Relaxed crystal structures

ZnTa2O6 (Pbcn), relaxed in HSE06:
{"group": "Pbcn", "cell": {"a": 4.716, "b": 17.141, "c": 5.059}, "sites": [["Zn", "4c", 0, 0.1014, 0.25], ["Ta", "4c", 0, 0.4439, 0.25], ["Ta", "4c", 0, 0.7803, 0.25], ["O", "8d", 0.2166, 0.4649, 0.5714], ["O", "8d", 0.2293, 0.1284, 0.6007], ["O", "8d", 0.2397, 0.2114, 0.0723]]}

BaAs2O6 (P-31m), relaxed in HSE06:
{"group": "P-31m", "cell": {"a": 4.885, "c": 5.85}, "sites": [["Ba", "1a", 0, 0, 0], ["As", "2d", "1/3", "2/3", 0.5], ["O", "6k", 0.3878, 0, 0.323]]}

BaAs2O6 (P63/mcm), relaxed in HSE06:
{"group": "P6_3/mcm", "cell": {"a": 4.885, "c": 11.674}, "sites": [["Ba", "2a", 0, 0, 0.25], ["As", "4d", "1/3", "2/3", 0], ["O", "12k", 0.3878, 0, 0.0887]]}

Pt2SnO6 (C2/m), relaxed in HSE06:
{"group": "C2/m", "cell": {"a": 14.432, "b": 3.143, "c": 4.667, "beta": 94.96}, "sites": [["Sn", "2a", 0, 0, 0], ["Pt", "4i", 0.1618, 0.5, 0.5445], ["O", "4i", 0.0952, 0, 0.3611], ["O", "4i", 0.068, 0.5, 0.8361], ["O", "4i", 0.2355, 0, 0.7171]]}

Pt2SnO6 (P2/m), relaxed in HSE06:
{"group": "P2/m", "cell": {"a": 9.999, "b": 3.134, "c": 9.962, "beta": 98.12}, "sites": [["Pt", "1d", 0.5, 0, 0], ["Pt", "1f", 0, 0.5, 0.5], ["Sn", "2n", 0.7725, 0.5, 0.0005], ["Pt", "2m", 0.9667, 0, 0.7588], ["O", "2n", 0.4287, 0.5, 0.0955], ["O", "2m", 0.6904, 0, 0.0959], ["O", "2n", 0.9448, 0.5, 0.1408], ["O", "2m", 0.8369, 0, 0.8935], ["O", "2m", 0.9177, 0, 0.3897], ["O", "2n", 0.8831, 0.5, 0.6495]]}

Pt2TiO6 (P2/m), relaxed in HSE06:
{"group": "P2/m", "cell": {"a": 9.659, "b": 3.061, "c": 10, "beta": 95.76}, "sites": [["Pt", "1d", 0.5, 0, 0], ["Pt", "1f", 0, 0.5, 0.5], ["Ti", "2n", 0.7744, 0.5, 0.0042], ["Pt", "2m", 0.9728, 0, 0.7623], ["O", "2n", 0.415, 0.5, 0.0915], ["O", "2m", 0.6947, 0, 0.0917], ["O", "2n", 0.9309, 0.5, 0.1416], ["O", "2m", 0.8431, 0, 0.9043], ["O", "2m", 0.9107, 0, 0.3932], ["O", "2n", 0.883, 0.5, 0.6564]]}

Pt2SnO6 (Pm), relaxed in HSE06:
{"group": "Pm", "cell": {"a": 15.29, "b": 3.131, "c": 4.817, "beta": 97.43}, "sites": [["Sn", "1a", 0, 0, 0], ["Sn", "1b", 0.8439, 0.5, 0.4336], ["Pt", "1b", 0.1499, 0.5, 0.5621], ["Pt", "1a", 0.3196, 0, 0.5062], ["Pt", "1b", 0.4922, 0.5, 0.4641], ["Pt", "1a", 0.6657, 0, 0.4406], ["O", "1a", 0.0867, 0, 0.3707], ["O", "1b", 0.0623, 0.5, 0.8399], ["O", "1a", 0.219, 0, 0.7397], ["O", "1b", 0.3884, 0.5, 0.6822], ["O", "1a", 0.5596, 0, 0.6459], ["O", "1b", 0.7294, 0.5, 0.6329], ["O", "1a", 0.9039, 0, 0.6583], ["O", "1b", 0.9356, 0.5, 0.1602], ["O", "1a", 0.7722, 0, 0.2362], ["O", "1b", 0.5975, 0.5, 0.2537], ["O", "1a", 0.4225, 0, 0.2845], ["O", "1b", 0.2488, 0.5, 0.3294]]}

Pt2SnO6 (Pm), relaxed in r2SCAN:
{"group": "Pm", "cell": {"a": 15.272, "b": 3.154, "c": 4.764, "beta": 102.15}, "sites": [["Sn", "1a", 0, 0, 0], ["Sn", "1b", 0.8405, 0.5, 0.3914], ["Pt", "1b", 0.1522, 0.5, 0.6006], ["Pt", "1a", 0.3211, 0, 0.5351], ["Pt", "1b", 0.4917, 0.5, 0.4684], ["Pt", "1a", 0.6635, 0, 0.4176], ["O", "1a", 0.0822, 0, 0.4088], ["O", "1b", 0.0682, 0.5, 0.877], ["O", "1a", 0.2274, 0, 0.7841], ["O", "1b", 0.397, 0.5, 0.7114], ["O", "1a", 0.5666, 0, 0.6482], ["O", "1b", 0.7341, 0.5, 0.611], ["O", "1a", 0.9052, 0, 0.6253], ["O", "1b", 0.9313, 0.5, 0.1328], ["O", "1a", 0.7624, 0, 0.1907], ["O", "1b", 0.5877, 0.5, 0.2314], ["O", "1a", 0.4149, 0, 0.2907], ["O", "1b", 0.2444, 0.5, 0.3561]]}

Pt2SnO6 (C2/m), relaxed in HSE06:
{"group": "C2/m", "cell": {"a": 46.995, "b": 3.126, "c": 4.907, "beta": 92.88}, "sites": [["Sn", "2a", 0, 0, 0], ["Sn", "4i", 0.0499, 0.5, 0.5268], ["Pt", "4i", 0.1079, 0, 0.5152], ["Pt", "4i", 0.1646, 0.5, 0.5076], ["Pt", "4i", 0.2215, 0, 0.5021], ["O", "4i", 0.0307, 0, 0.3155], ["O", "4i", 0.02, 0.5, 0.8181], ["O", "4i", 0.0716, 0, 0.7155], ["O", "4i", 0.0884, 0.5, 0.3268], ["O", "4i", 0.1279, 0.5, 0.7007], ["O", "4i", 0.1446, 0, 0.3226], ["O", "4i", 0.1847, 0, 0.6929], ["O", "4i", 0.2016, 0.5, 0.3163], ["O", "4i", 0.2415, 0.5, 0.6881]]}

Pt2HfO6 (C2/m), relaxed in HSE06:
{"group": "C2/m", "cell": {"a": 47.107, "b": 3.146, "c": 5.05, "beta": 92.02}, "sites": [["Hf", "2a", 0, 0, 0], ["Hf", "4i", 0.0501, 0.5, 0.5193], ["Pt", "4i", 0.1085, 0, 0.5162], ["Pt", "4i", 0.165, 0.5, 0.51], ["Pt", "4i", 0.2217, 0, 0.5032], ["O", "4i", 0.0312, 0, 0.3046], ["O", "4i", 0.0201, 0.5, 0.8133], ["O", "4i", 0.071, 0, 0.7037], ["O", "4i", 0.0895, 0.5, 0.333], ["O", "4i", 0.128, 0.5, 0.6967], ["O", "4i", 0.1454, 0, 0.331], ["O", "4i", 0.1846, 0, 0.6889], ["O", "4i", 0.2021, 0.5, 0.3241], ["O", "4i", 0.2412, 0.5, 0.6823]]}

Mn2GeO6 (C2/m), relaxed in HSE06:
{"group": "C2/m", "cell": {"a": 43.175, "b": 2.852, "c": 4.618, "beta": 92.6}, "sites": [["Ge", "2a", 0, 0, 0], ["Ge", "4i", 0.0494, 0.5, 0.5258], ["Mn", "4i", 0.1072, 0, 0.5001], ["Mn", "4i", 0.1642, 0.5, 0.4958], ["Mn", "4i", 0.2214, 0, 0.4975], ["O", "4i", 0.0303, 0, 0.3187], ["O", "4i", 0.02, 0.5, 0.8218], ["O", "4i", 0.0704, 0, 0.714], ["O", "4i", 0.0864, 0.5, 0.3069], ["O", "4i", 0.1275, 0.5, 0.7004], ["O", "4i", 0.144, 0, 0.2947], ["O", "4i", 0.1842, 0, 0.6977], ["O", "4i", 0.2015, 0.5, 0.2946], ["O", "4i", 0.2413, 0.5, 0.7011]]}

Pt2SnO6 (C2/m), relaxed in HSE06:
{"group": "C2/m", "cell": {"a": 77.958, "b": 3.126, "c": 4.861, "beta": 91.8}, "sites": [["Sn", "2a", 0, 0, 0], ["Sn", "4i", 0.0304, 0.5, 0.5152], ["Sn", "4i", 0.0607, 0, 0.0328], ["Pt", "4i", 0.0956, 0.5, 0.0183], ["Pt", "4i", 0.1299, 0, 0.008], ["Pt", "4i", 0.1642, 0.5, 0.0016], ["Pt", "4i", 0.1985, 0, -0.0008], ["Pt", "4i", 0.2328, 0.5, -0.0006], ["O", "4i", 0.012, 0.5, 0.1977], ["O", "4i", 0.0184, 0, 0.7013], ["O", "4i", 0.0493, 0.5, 0.8217], ["O", "4i", 0.0423, 0, 0.3264], ["O", "4i", 0.0736, 0.5, 0.2223], ["O", "4i", 0.0841, 0, 0.8294], ["O", "4i", 0.1076, 0, 0.2044], ["O", "4i", 0.1179, 0.5, 0.8223], ["O", "4i", 0.1417, 0.5, 0.1943], ["O", "4i", 0.1523, 0, 0.8142], ["O", "4i", 0.176, 0, 0.1895], ["O", "4i", 0.1867, 0.5, 0.8107], ["O", "4i", 0.2102, 0.5, 0.1881], ["O", "4i", 0.2211, 0, 0.8102], ["O", "4i", 0.2445, 0, 0.1888]]}

Pt2SnO6 (P21/c), relaxed in HSE06:
{"group": "P2_1/c", "cell": {"a": 7.842, "b": 4.566, "c": 5.58, "beta": 91.71}, "sites": [["Pt", "4e", 0.3376, 0.0023, 0.3325], ["Sn", "2a", 0, 0, 0], ["O", "4e", 0.111, 0.6919, 0.7925], ["O", "4e", 0.23, 0.2159, 0.0524], ["O", "4e", 0.4428, 0.7135, 0.1111]]}
